Relaxed structures: P63/m Nb3Te4(10-10) on Pm-3m LiTl(100)

3 cells of Nb3Te4(10-10) on 10 of LiTl(100), with [0001] along [013]; the film is strained by +0.9% and −0.9% in the plane and +0.0% along its normal. The learned potential PET-MAD placed the film on the substrate, for up to three pairs of terminations. DFT then relaxed up to 6 Å on each side of the interface, with the rest of the substrate held and the rest of the film rigid, and the same atoms of each slab alone.

The interface (40 Li, 36 Nb, 48 Te and 40 Tl atoms), relaxed in r2SCAN+rVV10:
164
Lattice="3.4298 10.2893 0 -10.2893 3.4298 0 0 0 44.8" pbc="T T F"
Tl -1.715 1.702 7.289
Tl -8.575 5.132 7.289
Tl -5.145 5.132 7.289
Tl -1.715 5.132 7.289
Tl -8.575 8.562 7.289
Tl -5.145 8.562 7.289
Tl -1.715 8.562 7.289
Tl 1.715 8.562 7.289
Tl -5.145 11.991 7.289
Tl -1.715 11.991 7.289
Li -6.858 3.425 9.161
Li -3.428 3.425 9.161
Li 0.002 3.425 9.161
Li -6.858 6.855 9.161
Li -3.428 6.855 9.161
Li 0.002 6.855 9.161
Li -6.858 10.285 9.161
Li -3.428 10.285 9.161
Li 0.002 10.285 9.161
Li -6.858 13.714 9.161
Tl -1.719 1.711 10.73
Tl -8.579 5.141 10.73
Tl -5.149 5.141 10.73
Tl -1.719 5.141 10.73
Tl 1.71 5.141 10.73
Tl -5.149 8.57 10.73
Tl -1.719 8.57 10.73
Tl 1.71 8.57 10.73
Tl -5.149 12 10.73
Tl -1.719 12 10.73
Li 0 0 12.439
Li -6.86 3.43 12.439
Li -3.43 3.43 12.439
Li 0 3.43 12.439
Li -6.86 6.859 12.439
Li -3.43 6.86 12.439
Li 0 6.859 12.439
Li -6.86 10.289 12.439
Li -3.43 10.289 12.439
Li 0 10.289 12.439
Tl -5.145 1.715 14.154
Tl -1.715 1.715 14.154
Tl -8.574 5.145 14.154
Tl -5.145 5.145 14.154
Tl -1.715 5.145 14.154
Tl 1.715 5.145 14.154
Tl -5.145 8.574 14.154
Tl -1.715 8.574 14.154
Tl 1.715 8.574 14.154
Tl -5.145 12.004 14.154
Li -6.971 3.457 15.678
Li -6.854 6.836 15.656
Li 0.059 6.822 15.744
Li -3.309 3.441 15.806
Li -3.55 10.247 15.791
Li 0.162 10.368 15.765
Li -0.158 0.057 15.926
Li -0.014 3.329 15.855
Li -3.323 6.869 15.863
Li -7.009 10.342 15.918
Tl -5.264 1.807 17.15
Tl -5.143 5.149 17.279
Tl -1.521 8.748 17.299
Tl -5.213 8.489 17.443
Tl -8.403 5.093 17.521
Tl -5.344 12.094 17.505
Tl -1.638 5.085 17.589
Tl -8.399 8.277 17.555
Tl -1.836 1.763 17.787
Tl 1.612 8.96 18.096
Li 0.23 6.665 18.617
Li -3.669 10.34 18.785
Li -6.729 3.289 19.06
Li 0.214 3.072 19.202
Li -3.544 3.817 19.162
Li -2.677 7.328 19.216
Li -0.892 10.783 19.245
Li -6.35 6.635 19.447
Li -10.029 3.458 19.621
Li -7.383 10.309 19.712
Nb -1.217 5.131 20.634
Nb 0.024 8.532 20.621
Nb -2.224 1.643 20.66
Te -4.907 2.491 21.035
Te -3.908 5.944 21.038
Te -2.626 9.408 21.035
Te -0.175 2.91 21.967
Te 0.921 6.3 21.967
Te 2.148 9.709 22.017
Nb -2.868 3.777 22.436
Nb -1.772 7.168 22.421
Nb -0.54 10.578 22.446
Te -5.302 4.538 24.09
Te -4.157 7.974 24.088
Te -3.006 11.402 24.086
Te -2.731 1.819 24.613
Te -8.986 3.889 24.649
Te -1.603 5.244 24.615
Te -0.458 8.655 24.61
Te -6.7 10.743 24.649
Te -7.833 7.317 24.65
Nb -0.054 2.83 25.147
Nb 1.077 6.246 25.145
Nb 2.219 9.68 25.138
Nb -6.431 3.011 26.095
Nb -5.287 6.441 26.095
Nb -4.144 9.87 26.095
Nb -3.652 4.028 26.281
Nb -2.508 7.458 26.281
Nb -1.365 10.888 26.281
Nb -10.003 4.233 27.24
Nb -8.86 7.663 27.24
Nb -7.717 11.093 27.24
Te -1.09 3.182 27.708
Te -7.329 5.232 27.736
Te 0.053 6.612 27.708
Te -6.186 8.662 27.736
Te 1.197 10.042 27.708
Te -5.043 12.092 27.736
Te -4.784 2.515 28.308
Te -3.641 5.945 28.308
Te -2.498 9.375 28.308
Nb -7.256 3.315 29.897
Nb -6.113 6.744 29.897
Nb -4.97 10.174 29.897
Te -9.902 4.176 30.236
Te -8.759 7.606 30.236
Te -7.615 11.035 30.236
Te -5.322 4.576 31.447
Te -4.179 8.006 31.447
Te -3.036 11.436 31.447
Nb -7.964 5.441 31.788
Nb -6.821 8.871 31.788
Nb -5.677 12.301 31.788
Te -0.048 2.803 33.48
Te 1.095 6.233 33.48
Te 2.238 9.663 33.48
Te -3.703 2.121 33.776
Te -2.56 5.551 33.776
Te -1.416 8.981 33.776
Te -7.791 3.483 33.94
Te -6.648 6.912 33.94
Te -5.505 10.342 33.94
Nb -5.096 4.492 34.366
Nb -3.953 7.922 34.366
Nb -2.809 11.352 34.366
Nb -1.267 1.304 35.487
Nb -0.124 4.733 35.487
Nb 1.02 8.163 35.487
Nb -8.641 5.671 35.598
Nb -7.498 9.101 35.598
Nb -6.355 12.531 35.598
Nb -4.599 2.421 36.334
Nb -3.455 5.851 36.334
Nb -2.312 9.281 36.334
Te -5.934 4.771 37.054
Te -4.791 8.201 37.054
Te -3.648 11.631 37.054
Te -2.1 3.489 37.255
Te -0.957 6.919 37.255
Te 0.186 10.349 37.255
Te -9.813 4.158 37.572
Te -8.67 7.588 37.572
Te -7.527 11.018 37.572

The strained slab of P63/m Nb3Te4(10-10) alone (36 Nb and 48 Te atoms), relaxed in r2SCAN+rVV10:
84
Lattice="3.4298 10.2893 0 -10.2893 3.4298 0 0 0 30.24" pbc="T T F"
Nb -2.252 1.65 6.689
Te -4.796 2.496 6.694
Nb -1.109 5.079 6.689
Te -3.653 5.926 6.694
Nb 0.034 8.509 6.689
Te -2.51 9.355 6.694
Te -0.182 2.865 8.027
Te 0.962 6.295 8.026
Te 2.105 9.724 8.027
Nb -2.876 3.763 8.334
Nb -1.733 7.193 8.334
Nb -0.59 10.622 8.334
Te -5.291 4.549 10.007
Te -4.147 7.978 10.007
Te -3.004 11.408 10.007
Te -2.761 1.824 10.563
Te -8.984 3.891 10.598
Te -1.617 5.254 10.563
Te -7.841 7.321 10.598
Te -0.474 8.684 10.563
Te -6.697 10.751 10.598
Nb -0.073 2.83 11.079
Nb 1.071 6.26 11.079
Nb 2.214 9.689 11.079
Nb -6.434 3.019 12.03
Nb -5.291 6.449 12.03
Nb -4.147 9.879 12.03
Nb -3.655 4.037 12.216
Nb -2.512 7.466 12.216
Nb -1.368 10.896 12.216
Nb -10.007 4.242 13.175
Nb -8.863 7.671 13.175
Nb -7.72 11.101 13.175
Te -1.093 3.191 13.643
Te 0.05 6.62 13.643
Te 1.193 10.05 13.643
Te -7.332 5.241 13.671
Te -6.189 8.671 13.671
Te -5.046 12.101 13.671
Te -4.788 2.524 14.243
Te -3.644 5.954 14.243
Te -2.501 9.383 14.243
Nb -7.26 3.323 15.832
Nb -6.116 6.753 15.832
Nb -4.973 10.182 15.832
Te -9.905 4.184 16.171
Te -8.762 7.614 16.171
Te -7.619 11.044 16.171
Te -5.326 4.585 17.382
Te -4.183 8.015 17.382
Te -3.039 11.444 17.382
Nb -7.967 5.45 17.723
Nb -6.824 8.879 17.723
Nb -5.681 12.309 17.723
Te -0.051 2.812 19.415
Te 1.092 6.241 19.415
Te 2.235 9.671 19.415
Te -3.706 2.13 19.711
Te -2.563 5.559 19.711
Te -1.42 8.989 19.711
Te -7.795 3.491 19.875
Te -6.652 6.921 19.875
Te -5.508 10.351 19.875
Nb -5.099 4.5 20.301
Nb -3.956 7.93 20.301
Nb -2.813 11.36 20.301
Nb -1.27 1.312 21.422
Nb -0.127 4.742 21.422
Nb 1.016 8.171 21.422
Nb -8.645 5.68 21.533
Nb -7.501 9.109 21.533
Nb -6.358 12.539 21.533
Nb -4.602 2.43 22.268
Nb -3.459 5.859 22.268
Nb -2.315 9.289 22.268
Te -5.937 4.779 22.989
Te -4.794 8.209 22.989
Te -3.651 11.639 22.989
Te -2.104 3.497 23.19
Te -0.961 6.927 23.19
Te 0.183 10.357 23.19
Te -9.817 4.167 23.507
Te -8.674 7.596 23.507
Te -7.53 11.026 23.507

The interface (40 Li, 36 Nb, 48 Te and 40 Tl atoms), relaxed in r2SCAN+rVV10:
164
Lattice="3.4298 10.2893 0 -10.2893 3.4298 0 0 0 44.8" pbc="T T F"
Li -6.869 3.428 7.081
Li -3.439 3.428 7.081
Li -0.01 3.428 7.081
Li -6.869 6.858 7.081
Li -3.439 6.858 7.081
Li -0.01 6.858 7.081
Li -6.869 10.287 7.081
Li -3.439 10.287 7.081
Li -0.01 10.287 7.081
Li 3.42 10.287 7.081
Tl -1.722 1.714 8.549
Tl -8.582 5.144 8.549
Tl -5.152 5.144 8.549
Tl -1.722 5.144 8.549
Tl 1.707 5.144 8.549
Tl -5.152 8.574 8.549
Tl -1.722 8.574 8.549
Tl 1.707 8.574 8.549
Tl -5.152 12.004 8.549
Tl -1.722 12.004 8.549
Li -0.002 0.002 10.261
Li -6.861 3.432 10.261
Li -3.431 3.432 10.261
Li -0.002 3.432 10.261
Li -6.861 6.862 10.261
Li -3.431 6.862 10.261
Li -0.002 6.862 10.261
Li -6.861 10.291 10.261
Li -3.431 10.291 10.261
Li -0.002 10.291 10.261
Tl -5.145 1.715 11.921
Tl -1.715 1.715 11.921
Tl -8.574 5.145 11.921
Tl -5.145 5.145 11.921
Tl -1.715 5.145 11.921
Tl 1.715 5.145 11.921
Tl -5.145 8.574 11.921
Tl -1.715 8.574 11.921
Tl 1.715 8.574 11.921
Tl -5.145 12.004 11.921
Li 0 0 13.636
Li -6.86 3.43 13.636
Li -3.43 3.43 13.636
Li 0 3.43 13.636
Li -6.86 6.859 13.636
Li -3.43 6.86 13.636
Li 0 6.859 13.636
Li -6.86 10.289 13.636
Li -3.43 10.289 13.636
Li 0 10.289 13.636
Tl -8.566 8.576 15.228
Tl 1.67 8.617 15.216
Tl -1.774 1.732 15.312
Tl -5.175 5.111 15.334
Tl -8.535 5.16 15.254
Tl -5.127 8.557 15.292
Tl -5.097 12.016 15.313
Tl -1.758 11.985 15.349
Tl -1.695 5.131 15.358
Tl -1.665 8.572 15.407
Li -6.838 10.353 16.803
Li 0.089 3.43 16.94
Li -3.535 3.457 16.946
Li -10.237 3.576 16.868
Li -6.839 6.845 16.893
Li -3.413 6.839 16.882
Li -6.884 3.4 17.008
Li 0.077 6.796 17.001
Li -3.432 10.205 17.043
Li -0.202 10.435 17.104
Tl 1.63 8.782 18.461
Tl -5.339 12.016 18.523
Tl -8.503 5.25 18.638
Tl -5.026 8.371 18.626
Tl -8.233 8.742 18.644
Tl -1.805 1.882 18.705
Tl -1.67 5.154 18.804
Tl -5.076 5.083 18.857
Tl -5.369 1.823 19.118
Tl -1.736 8.56 19.26
Nb -7.755 3.341 20.78
Nb -6.727 6.817 20.754
Nb -5.589 10.223 20.834
Te -0.09 0.739 21.202
Te 0.91 4.216 21.284
Te 2.102 7.66 21.288
Te -5.782 4.605 22.221
Te -4.677 7.997 22.217
Te -3.486 11.392 22.211
Nb -8.424 5.459 22.656
Nb -7.319 8.866 22.685
Nb -6.123 12.299 22.675
Te -0.593 2.813 24.27
Te 0.543 6.249 24.28
Te 1.696 9.682 24.272
Te -4.289 2.163 24.838
Te -8.323 3.517 24.82
Te -3.134 5.59 24.844
Te -7.191 6.942 24.828
Te -1.999 9.016 24.842
Te -6.048 10.372 24.825
Nb -5.651 4.538 25.327
Nb -4.519 7.951 25.322
Nb -3.373 11.382 25.323
Nb -1.732 1.286 26.284
Nb -0.589 4.716 26.284
Nb 0.554 8.146 26.284
Nb -9.243 5.733 26.47
Nb -8.1 9.163 26.47
Nb -6.956 12.593 26.47
Nb -5.305 2.509 27.428
Nb -4.162 5.938 27.428
Nb -3.019 9.368 27.428
Te -2.631 3.508 27.925
Te -6.681 4.888 27.896
Te -1.488 6.938 27.925
Te -5.538 8.317 27.896
Te -0.345 10.367 27.925
Te -4.395 11.747 27.896
Te -0.086 0.791 28.497
Te 1.057 4.221 28.497
Te 2.2 7.65 28.497
Nb -2.558 1.59 30.085
Nb -1.415 5.02 30.085
Nb -0.272 8.449 30.085
Te -5.204 2.451 30.425
Te -4.061 5.881 30.425
Te -2.917 9.311 30.425
Te -0.625 2.852 31.636
Te 0.519 6.282 31.636
Te 1.662 9.711 31.636
Nb -3.266 3.717 31.976
Nb -2.123 7.146 31.976
Nb -0.979 10.576 31.976
Te -5.639 4.508 33.669
Te -4.496 7.938 33.669
Te -3.353 11.368 33.669
Te -9.294 3.827 33.965
Te -8.151 7.256 33.965
Te -7.008 10.686 33.965
Te -3.094 1.758 34.129
Te -1.95 5.188 34.129
Te -0.807 8.618 34.129
Nb -0.398 2.768 34.554
Nb 0.745 6.197 34.554
Nb 1.889 9.627 34.554
Nb -6.858 3.009 35.676
Nb -5.715 6.439 35.676
Nb -4.572 9.868 35.676
Nb -3.943 3.946 35.786
Nb -2.8 7.376 35.786
Nb -1.657 10.806 35.786
Nb 0.099 0.697 36.522
Nb 1.243 4.126 36.522
Nb 2.386 7.556 36.522
Te -1.236 3.047 37.243
Te -0.093 6.476 37.243
Te 1.05 9.906 37.243
Te -7.692 5.194 37.444
Te -6.548 8.624 37.444
Te -5.405 12.054 37.444
Te -5.115 2.434 37.76
Te -3.972 5.864 37.76
Te -2.829 9.293 37.76

The interface (40 Li, 36 Nb, 48 Te and 40 Tl atoms), relaxed in r2SCAN+rVV10:
164
Lattice="3.4298 10.2893 0 -10.2893 3.4298 0 0 0 44.8" pbc="T T F"
Tl -1.715 1.702 7.112
Tl -8.575 5.132 7.112
Tl -5.145 5.132 7.112
Tl -1.715 5.132 7.112
Tl -8.575 8.562 7.112
Tl -5.145 8.562 7.112
Tl -1.715 8.562 7.112
Tl 1.715 8.562 7.112
Tl -5.145 11.991 7.112
Tl -1.715 11.991 7.112
Li -6.858 3.425 8.983
Li -3.428 3.425 8.983
Li 0.002 3.425 8.983
Li -6.858 6.855 8.983
Li -3.428 6.855 8.983
Li 0.002 6.855 8.983
Li -6.858 10.285 8.983
Li -3.428 10.285 8.983
Li 0.002 10.285 8.983
Li -6.858 13.714 8.983
Tl -1.719 1.711 10.552
Tl -8.579 5.141 10.552
Tl -5.149 5.141 10.552
Tl -1.719 5.141 10.552
Tl 1.71 5.141 10.552
Tl -5.149 8.57 10.552
Tl -1.719 8.57 10.552
Tl 1.71 8.57 10.552
Tl -5.149 12 10.552
Tl -1.719 12 10.552
Li 0 0 12.261
Li -6.86 3.43 12.261
Li -3.43 3.43 12.261
Li 0 3.43 12.261
Li -6.86 6.859 12.261
Li -3.43 6.86 12.261
Li 0 6.859 12.261
Li -6.86 10.289 12.261
Li -3.43 10.289 12.261
Li 0 10.289 12.261
Tl -5.145 1.715 13.976
Tl -1.715 1.715 13.976
Tl -8.574 5.145 13.976
Tl -5.145 5.145 13.976
Tl -1.715 5.145 13.976
Tl 1.715 5.145 13.976
Tl -5.145 8.574 13.976
Tl -1.715 8.574 13.976
Tl 1.715 8.574 13.976
Tl -5.145 12.004 13.976
Li -6.903 3.402 15.552
Li -3.418 3.436 15.584
Li 0.027 3.451 15.569
Li -6.905 6.897 15.573
Li -3.432 6.875 15.595
Li 0.009 6.904 15.573
Li -6.865 10.32 15.596
Li -3.449 10.299 15.588
Li -0.001 10.274 15.564
Li -6.815 13.702 15.568
Tl -1.663 1.674 17.16
Tl -5.228 5.086 17.155
Tl -1.683 5.167 17.178
Tl -5.162 8.591 17.226
Tl -1.717 11.982 17.212
Tl -8.56 5.15 17.273
Tl 1.647 5.214 17.294
Tl -1.725 8.633 17.259
Tl 1.716 8.645 17.307
Tl -5.105 12.051 17.329
Li -3.52 6.659 18.757
Li -3.195 3.317 18.911
Li -6.92 6.882 18.864
Li -0.107 3.556 19.028
Li -6.911 10.311 18.964
Li -10.139 3.69 19.151
Li -0.149 6.99 19.16
Li 0.113 10.43 19.227
Li -6.551 3.406 19.287
Li -3.755 10.184 19.253
Te -4.342 4.71 20.901
Te -1.984 11.528 20.866
Te -3.123 8.069 20.963
Te -1.654 1.871 21.166
Te -0.58 5.291 21.344
Te -8.229 4.037 21.409
Te 0.556 8.718 21.356
Te -6.947 7.455 21.526
Te -5.851 10.893 21.467
Nb 0.848 2.978 22.167
Nb 1.966 6.352 22.187
Nb 3.07 9.765 22.181
Nb -5.418 3.118 22.893
Nb -4.292 6.552 22.945
Nb -3.123 10.009 22.906
Nb -2.646 4.107 23.055
Nb -1.471 7.513 23.1
Nb -0.345 10.951 23.051
Nb -9.081 4.322 24.134
Nb -7.919 7.771 24.171
Nb -6.788 11.166 24.161
Te -6.341 5.311 24.57
Te -5.172 8.767 24.581
Te -4.045 12.195 24.563
Te -0.173 3.267 24.682
Te 0.966 6.696 24.716
Te 2.113 10.125 24.706
Te -3.805 2.577 25.063
Te -2.659 5.996 25.098
Te -1.516 9.451 25.08
Nb -6.209 3.386 26.74
Nb -5.066 6.816 26.74
Nb -3.922 10.245 26.74
Te -8.854 4.247 27.08
Te -7.711 7.677 27.08
Te -6.568 11.107 27.08
Te -4.275 4.648 28.291
Te -3.132 8.078 28.291
Te -1.989 11.507 28.291
Nb -6.917 5.513 28.631
Nb -5.773 8.942 28.631
Nb -4.63 12.372 28.631
Te 0.89 2.88 30.224
Te 2.033 6.309 30.224
Te 3.176 9.739 30.224
Te -2.806 2.218 30.826
Te -6.852 3.593 30.791
Te -1.663 5.648 30.826
Te -5.709 7.023 30.791
Te -0.52 9.078 30.826
Te -4.565 10.452 30.791
Nb -4.183 4.595 31.294
Nb -3.04 8.025 31.294
Nb -1.897 11.454 31.294
Nb -0.239 1.368 32.25
Nb 0.905 4.797 32.25
Nb 2.048 8.227 32.25
Nb -7.749 5.815 32.436
Nb -6.606 9.244 32.436
Nb -5.462 12.674 32.436
Nb -3.821 2.575 33.4
Nb -2.678 6.004 33.4
Nb -1.535 9.434 33.4
Te -1.145 3.584 33.889
Te -5.199 4.942 33.88
Te -0.001 7.014 33.889
Te -4.055 8.372 33.88
Te 1.142 10.444 33.889
Te -2.912 11.802 33.88
Te -8.887 4.283 34.456
Te -7.744 7.713 34.456
Te -6.601 11.143 34.456
Nb -1.054 1.659 36.085
Nb 0.089 5.089 36.085
Nb 1.232 8.518 36.085
Te -3.782 2.559 36.453
Te -2.639 5.989 36.453
Te -1.496 9.419 36.453
Te 0.909 2.91 37.73
Nb -1.632 3.75 37.732
Te 2.053 6.34 37.73
Nb -0.489 7.179 37.732
Te 3.196 9.769 37.73
Nb 0.654 10.609 37.732

The strained slab of P63/m Nb3Te4(10-10) alone (36 Nb and 48 Te atoms), relaxed in r2SCAN+rVV10:
84
Lattice="3.4298 10.2893 0 -10.2893 3.4298 0 0 0 30.24" pbc="T T F"
Te -4.267 4.674 6.669
Te -3.124 8.104 6.669
Te -1.98 11.533 6.669
Te -1.742 1.926 7.069
Te -0.599 5.356 7.069
Te 0.545 8.786 7.069
Te -8.178 4.072 7.27
Te -7.035 7.502 7.27
Te -5.892 10.931 7.27
Nb 0.765 2.996 7.959
Nb 1.908 6.426 7.959
Nb 3.051 9.856 7.959
Nb -5.51 3.183 8.659
Nb -4.367 6.613 8.659
Nb -3.224 10.042 8.659
Nb -2.593 4.116 8.795
Nb -1.45 7.546 8.795
Nb -0.307 10.976 8.795
Nb -9.065 4.365 9.944
Nb -7.922 7.795 9.944
Nb -6.779 11.225 9.944
Te -6.351 5.368 10.347
Te -5.208 8.798 10.347
Te -4.065 12.228 10.347
Te -0.183 3.31 10.509
Te 0.961 6.739 10.509
Te 2.104 10.169 10.509
Te -3.855 2.632 10.807
Te -2.712 6.062 10.807
Te -1.568 9.491 10.807
Nb -6.192 3.415 12.514
Nb -5.049 6.845 12.514
Nb -3.905 10.274 12.514
Te -8.837 4.276 12.853
Te -7.694 7.706 12.853
Te -6.551 11.136 12.853
Te -4.258 4.677 14.064
Te -3.115 8.107 14.064
Te -1.972 11.536 14.064
Nb -6.899 5.542 14.405
Nb -5.756 8.971 14.405
Nb -4.613 12.401 14.405
Te 0.907 2.909 15.997
Te 2.05 6.338 15.997
Te 3.193 9.768 15.997
Te -2.789 2.247 16.599
Te -6.835 3.622 16.565
Te -1.646 5.677 16.599
Te -5.691 7.052 16.565
Te -0.503 9.107 16.599
Te -4.548 10.481 16.565
Nb -4.166 4.624 17.067
Nb -3.023 8.054 17.067
Nb -1.88 11.483 17.067
Nb -0.221 1.397 18.024
Nb 0.922 4.826 18.024
Nb 2.065 8.256 18.024
Nb -7.732 5.844 18.21
Nb -6.588 9.273 18.21
Nb -5.445 12.703 18.21
Nb -3.804 2.604 19.173
Nb -2.661 6.033 19.173
Nb -1.518 9.463 19.173
Te -1.128 3.613 19.663
Te -5.181 4.971 19.654
Te 0.016 7.043 19.663
Te -4.038 8.401 19.654
Te 1.159 10.473 19.663
Te -2.895 11.831 19.654
Te -8.87 4.312 20.229
Te -7.727 7.742 20.229
Te -6.584 11.172 20.229
Nb -1.037 1.688 21.859
Nb 0.106 5.118 21.859
Nb 1.249 8.547 21.859
Te -3.765 2.588 22.227
Te -2.622 6.018 22.227
Te -1.479 9.448 22.227
Te 0.927 2.939 23.504
Nb -1.615 3.779 23.506
Te 2.07 6.369 23.504
Nb -0.472 7.208 23.506
Te 3.213 9.798 23.504
Nb 0.671 10.638 23.506
